Relaxed structures: Pnma Ni2Si(001) on P63/mmc Mg(10-11)

2 cells of Ni2Si(001) on 2 of Mg(10-11), with [110] along [2-1-1-3]; the film is strained by +2.9% and −0.8% in the plane and −0.7% along its normal. The learned potential PET-MAD placed the film on the substrate, for up to three pairs of terminations. DFT then relaxed up to 6 Å on each side of the interface, with the rest of the substrate held and the rest of the film rigid, and the same atoms of each slab alone.

The interface (20 Mg, 32 Ni and 16 Si atoms), relaxed in r2SCAN+rVV10:
68
Lattice="1.5709 5.9012 0 -6.2835 0 0 0 0 38.4" pbc="T T F"
Mg -3.138 1.499 7.035
Mg 0.004 1.499 7.035
Mg -3.138 4.687 7.381
Mg 0.004 4.687 7.381
Mg -4.709 2.832 9.418
Mg -1.567 2.832 9.418
Mg -3.141 0.087 9.839
Mg 0.001 0.087 9.839
Mg -3.142 4.136 11.846
Mg 0 4.136 11.846
Mg -4.713 1.394 12.248
Mg -1.571 1.394 12.248
Mg -4.756 5.54 14.247
Mg -1.66 5.393 14.432
Mg -3.046 2.591 14.59
Mg 0.144 2.752 14.664
Mg -1.562 1.037 16.671
Mg -4.034 4.166 16.755
Mg -4.887 1.055 17.368
Mg -1.009 3.951 17.441
Ni -2.973 2.486 18.395
Ni 0.956 5.447 18.496
Si -2.69 0.33 19.038
Si -5.056 3.273 19.054
Ni -0.646 1.891 19.276
Ni -2.994 4.845 19.267
Ni -4.396 1.389 20.17
Ni -0.521 4.313 20.186
Si -2.312 2.986 20.543
Si -6.18 0.075 20.589
Ni -2.066 0.759 21.225
Ni -4.443 3.734 21.227
Ni -0.126 2.252 21.785
Ni -2.486 5.205 21.784
Si -4.275 1.523 22.458
Si -0.348 4.473 22.462
Ni -2.437 2.874 22.812
Ni 1.486 5.822 22.83
Ni -2.648 0.405 23.656
Ni -5.003 3.352 23.658
Si -0.804 1.754 24.012
Si -3.161 4.705 24.012
Ni -4.95 1.029 24.665
Ni -1.023 3.98 24.665
Ni -2.985 2.503 25.268
Ni 0.942 5.454 25.268
Si -2.767 0.278 25.92
Si -5.123 3.229 25.92
Ni -0.688 1.888 26.288
Ni -3.044 4.839 26.288
Ni -4.423 1.383 27.112
Ni -0.496 4.334 27.112
Si -6.273 0.028 27.496
Si -2.346 2.979 27.496
Ni -2.125 0.758 28.137
Ni -4.481 3.708 28.137
Ni -0.163 2.225 28.682
Ni -2.519 5.175 28.682
Si -4.286 1.508 29.371
Si -0.359 4.459 29.371
Ni -2.501 2.837 29.795
Ni 1.426 5.787 29.795
Ni -2.615 0.415 30.575
Ni -4.971 3.365 30.575
Si -0.739 1.803 30.945
Si -3.095 4.754 30.945
Ni -4.944 1.03 31.429
Ni -1.017 3.981 31.429

The slab of P63/mmc Mg(10-11) alone (20 Mg atoms), relaxed in r2SCAN+rVV10:
20
Lattice="1.5709 5.9012 0 -6.2835 0 0 0 0 23.04" pbc="T T F"
Mg -3.138 1.499 6.505
Mg 0.004 1.499 6.505
Mg -3.138 4.687 6.851
Mg 0.004 4.687 6.851
Mg -4.709 2.832 8.888
Mg -1.567 2.832 8.888
Mg -3.141 0.087 9.309
Mg 0.001 0.087 9.309
Mg -3.142 4.136 11.316
Mg 0 4.136 11.316
Mg -4.713 1.394 11.718
Mg -1.571 1.394 11.718
Mg -4.715 5.43 13.772
Mg -1.573 5.43 13.772
Mg -3.138 2.679 14.191
Mg 0.003 2.679 14.191
Mg -4.713 0.82 16.263
Mg -1.571 0.82 16.263
Mg -4.706 4.015 16.604
Mg -1.564 4.015 16.604

The strained slab of Pnma Ni2Si(001) alone (32 Ni and 16 Si atoms), relaxed in r2SCAN+rVV10:
48
Lattice="1.5709 5.9012 0 -6.2835 0 0 0 0 26.88" pbc="T T F"
Ni -2.924 2.52 6.979
Ni 1.003 5.471 6.979
Si -2.667 0.329 7.433
Si -5.023 3.279 7.433
Ni -0.599 1.91 7.843
Ni -2.955 4.861 7.843
Ni -4.416 1.377 8.608
Ni -0.488 4.328 8.608
Si -6.202 0.056 9.033
Si -2.275 3.006 9.033
Ni -2.087 0.764 9.706
Ni -4.444 3.715 9.706
Ni -0.121 2.251 10.285
Ni -2.478 5.202 10.285
Si -4.248 1.536 10.902
Si -0.321 4.487 10.902
Ni -2.423 2.88 11.288
Ni 1.504 5.83 11.288
Ni -2.626 0.414 12.132
Ni -4.982 3.365 12.132
Si -0.786 1.764 12.484
Si -3.142 4.715 12.484
Ni -4.932 1.039 13.137
Ni -1.005 3.99 13.137
Ni -2.966 2.514 13.74
Ni 0.961 5.464 13.74
Si -2.748 0.288 14.393
Si -5.104 3.239 14.393
Ni -0.669 1.898 14.76
Ni -3.026 4.849 14.76
Ni -4.405 1.393 15.584
Ni -0.477 4.344 15.584
Si -6.255 0.038 15.969
Si -2.327 2.989 15.969
Ni -2.106 0.768 16.609
Ni -4.462 3.719 16.609
Ni -0.144 2.235 17.154
Ni -2.5 5.185 17.154
Si -4.268 1.518 17.843
Si -0.341 4.469 17.843
Ni -2.482 2.847 18.268
Ni 1.445 5.797 18.268
Ni -2.596 0.425 19.047
Ni -4.952 3.376 19.047
Si -0.72 1.813 19.417
Si -3.076 4.764 19.417
Ni -4.925 1.04 19.901
Ni -0.998 3.991 19.901

The interface (20 Mg, 32 Ni and 16 Si atoms), relaxed in r2SCAN+rVV10:
68
Lattice="1.5709 5.9012 0 -6.2835 0 0 0 0 38.4" pbc="T T F"
Mg -3.138 1.499 7.022
Mg 0.004 1.499 7.022
Mg -3.138 4.687 7.367
Mg 0.004 4.687 7.367
Mg -4.709 2.832 9.405
Mg -1.567 2.832 9.405
Mg -3.141 0.087 9.825
Mg 0.001 0.087 9.825
Mg -3.142 4.136 11.832
Mg 0 4.136 11.832
Mg -4.713 1.394 12.235
Mg -1.571 1.394 12.235
Mg -1.561 5.474 14.216
Mg -4.773 5.412 14.323
Mg 0.044 2.68 14.617
Mg -3.084 2.696 14.685
Mg -4.706 0.779 16.529
Mg -1.425 4.157 16.871
Mg -1.575 1.098 17.145
Mg -4.535 3.833 17.262
Ni -6.051 0.132 18.607
Ni -2.58 2.894 18.667
Si -4.307 1.602 19.031
Si -0.047 4.817 19.041
Ni -0.146 2.558 19.432
Ni -2.259 5.256 19.485
Ni -4.372 3.904 20.141
Ni -1.971 0.954 20.155
Si -6.079 0.273 20.835
Si -2.152 3.21 20.839
Ni -4.205 1.642 21.261
Ni -0.321 4.57 21.259
Ni -0.471 2.119 22.002
Ni -2.853 5.074 22.002
Si -2.566 0.522 22.417
Si -4.923 3.488 22.415
Ni -2.773 2.761 23.061
Ni 1.147 5.711 23.059
Ni -4.736 1.275 23.669
Ni -0.812 4.222 23.678
Si -0.587 2.002 24.311
Si -2.944 4.953 24.311
Ni -2.435 0.661 24.678
Ni -4.792 3.612 24.678
Ni -6.166 0.172 25.507
Ni -2.239 3.123 25.507
Si -4.087 1.782 25.875
Si -0.16 4.733 25.875
Ni 0.059 2.507 26.528
Ni -2.298 5.457 26.528
Ni -1.901 1.035 27.081
Ni -4.257 3.985 27.081
Si -6.081 0.283 27.813
Si -2.154 3.234 27.813
Ni -4.207 1.664 28.131
Ni -0.279 4.614 28.131
Ni -0.484 2.147 28.948
Ni -2.84 5.098 28.948
Si -2.519 0.594 29.274
Si -4.875 3.544 29.274
Ni -2.764 2.806 30.149
Ni 1.164 5.756 30.149
Ni -4.757 1.301 30.518
Ni -0.83 4.252 30.518
Si -0.597 2.051 31.229
Si -2.954 5.001 31.229
Ni -2.503 0.649 31.431
Ni -4.86 3.599 31.431

The strained slab of Pnma Ni2Si(001) alone (32 Ni and 16 Si atoms), relaxed in r2SCAN+rVV10:
48
Lattice="1.5709 5.9012 0 -6.2835 0 0 0 0 25.92" pbc="T T F"
Ni -6.175 0.132 6.602
Ni -2.248 3.082 6.602
Si -4.138 1.701 6.816
Si -0.211 4.651 6.816
Ni 0.027 2.451 7.498
Ni -2.329 5.402 7.498
Ni -1.962 0.943 7.896
Ni -4.319 3.893 7.896
Si -6.074 0.243 8.756
Si -2.147 3.193 8.756
Ni -4.204 1.63 9.104
Ni -0.277 4.58 9.104
Ni -0.464 2.117 9.904
Ni -2.82 5.067 9.904
Si -2.539 0.537 10.249
Si -4.895 3.487 10.249
Ni -2.779 2.747 10.935
Ni 1.148 5.698 10.935
Ni -4.74 1.273 11.542
Ni -0.812 4.223 11.542
Si -0.594 1.999 12.18
Si -2.95 4.949 12.18
Ni -2.442 0.657 12.547
Ni -4.798 3.608 12.547
Ni -6.173 0.169 13.376
Ni -2.245 3.119 13.376
Si -4.094 1.779 13.744
Si -0.167 4.729 13.744
Ni 0.052 2.503 14.397
Ni -2.304 5.454 14.397
Ni -1.907 1.031 14.949
Ni -4.264 3.982 14.949
Si -6.087 0.28 15.682
Si -2.16 3.23 15.682
Ni -4.213 1.66 16
Ni -0.286 4.611 16
Ni -0.49 2.144 16.816
Ni -2.847 5.094 16.816
Si -2.526 0.59 17.142
Si -4.882 3.541 17.142
Ni -2.77 2.802 18.017
Ni 1.157 5.753 18.017
Ni -4.764 1.298 18.387
Ni -0.837 4.248 18.387
Si -0.604 2.047 19.098
Si -2.96 4.998 19.098
Ni -2.51 0.645 19.3
Ni -4.866 3.596 19.3

The interface (20 Mg, 32 Ni and 16 Si atoms), relaxed in r2SCAN+rVV10:
68
Lattice="1.5709 5.9012 0 -6.2835 0 0 0 0 38.4" pbc="T T F"
Mg -3.138 1.499 6.912
Mg 0.004 1.499 6.912
Mg -3.138 4.687 7.257
Mg 0.004 4.687 7.257
Mg -4.709 2.832 9.294
Mg -1.567 2.832 9.294
Mg -3.141 0.087 9.715
Mg 0.001 0.087 9.715
Mg -3.142 4.136 11.722
Mg 0 4.136 11.722
Mg -4.713 1.394 12.124
Mg -1.571 1.394 12.124
Mg -1.599 5.531 14.072
Mg -4.796 5.392 14.317
Mg 0.1 2.594 14.506
Mg -3.011 2.74 14.581
Mg -4.627 0.854 16.516
Mg -1.067 4.256 16.617
Mg -1.615 1.118 17.088
Mg -4.367 3.83 17.261
Si -5.867 0.3 18.777
Si -2.016 3.27 18.802
Ni -3.902 1.764 18.993
Ni 0.007 4.767 18.99
Ni -1.384 1.311 19.799
Ni -3.817 4.223 19.851
Si 0.635 2.834 20.083
Si -1.658 5.827 20.16
Ni -5.288 0.692 20.912
Ni -1.372 3.665 20.91
Ni -3.327 2.183 21.436
Ni 0.577 5.156 21.442
Si -1.196 1.464 22.115
Si -3.564 4.407 22.13
Ni 0.662 2.826 22.421
Ni -1.713 5.765 22.457
Ni -5.851 0.35 23.317
Ni -1.921 3.293 23.315
Si -4.011 1.697 23.652
Si -0.082 4.64 23.654
Ni -1.874 0.966 24.317
Ni -4.23 3.916 24.317
Ni 0.09 2.441 24.919
Ni -2.266 5.391 24.919
Si -5.978 0.214 25.573
Si -2.05 3.164 25.573
Ni -3.898 1.823 25.94
Ni 0.029 4.774 25.94
Ni -1.354 1.317 26.763
Ni -3.71 4.267 26.763
Si 0.719 2.912 27.105
Si -1.637 5.863 27.105
Ni -5.357 0.677 27.8
Ni -1.43 3.628 27.8
Ni -3.393 2.16 28.385
Ni 0.534 5.111 28.385
Si -1.241 1.438 29.035
Si -3.598 4.389 29.035
Ni 0.588 2.778 29.319
Ni -1.769 5.728 29.319
Ni -5.915 0.306 30.275
Ni -1.988 3.257 30.275
Si -4.093 1.654 30.782
Si -0.166 4.605 30.782
Ni -1.928 0.941 31.112
Ni -4.285 3.892 31.112
Ni 0.008 2.399 31.544
Ni -2.348 5.349 31.544

The strained slab of Pnma Ni2Si(001) alone (32 Ni and 16 Si atoms), relaxed in r2SCAN+rVV10:
48
Lattice="1.5709 5.9012 0 -6.2835 0 0 0 0 25.92" pbc="T T F"
Si -5.941 0.32 6.544
Si -2.014 3.27 6.544
Ni -3.919 1.812 6.863
Ni 0.008 4.763 6.863
Ni -1.436 1.319 7.602
Ni -3.793 4.27 7.602
Si 0.66 2.876 7.91
Si -1.697 5.827 7.91
Ni -5.316 0.712 8.692
Ni -1.389 3.663 8.692
Ni -3.349 2.208 9.261
Ni 0.579 5.158 9.261
Si -1.203 1.481 9.888
Si -3.559 4.431 9.888
Ni 0.646 2.831 10.228
Ni -1.71 5.782 10.228
Ni -5.855 0.362 11.108
Ni -1.928 3.312 11.108
Si -4.021 1.701 11.449
Si -0.093 4.652 11.449
Ni -1.873 0.982 12.104
Ni -4.229 3.933 12.104
Ni 0.092 2.457 12.705
Ni -2.265 5.408 12.705
Si -5.976 0.23 13.36
Si -2.049 3.181 13.36
Ni -3.897 1.839 13.727
Ni 0.03 4.79 13.727
Ni -1.352 1.333 14.55
Ni -3.709 4.283 14.55
Si 0.72 2.928 14.892
Si -1.636 5.879 14.892
Ni -5.356 0.693 15.587
Ni -1.429 3.644 15.587
Ni -3.392 2.176 16.172
Ni 0.535 5.127 16.172
Si -1.24 1.455 16.821
Si -3.596 4.405 16.821
Ni 0.589 2.794 17.105
Ni -1.768 5.744 17.105
Ni -5.914 0.322 18.062
Ni -1.987 3.273 18.062
Si -4.092 1.67 18.568
Si -0.165 4.621 18.568
Ni -1.927 0.957 18.899
Ni -4.283 3.908 18.899
Ni 0.009 2.415 19.331
Ni -2.347 5.365 19.331
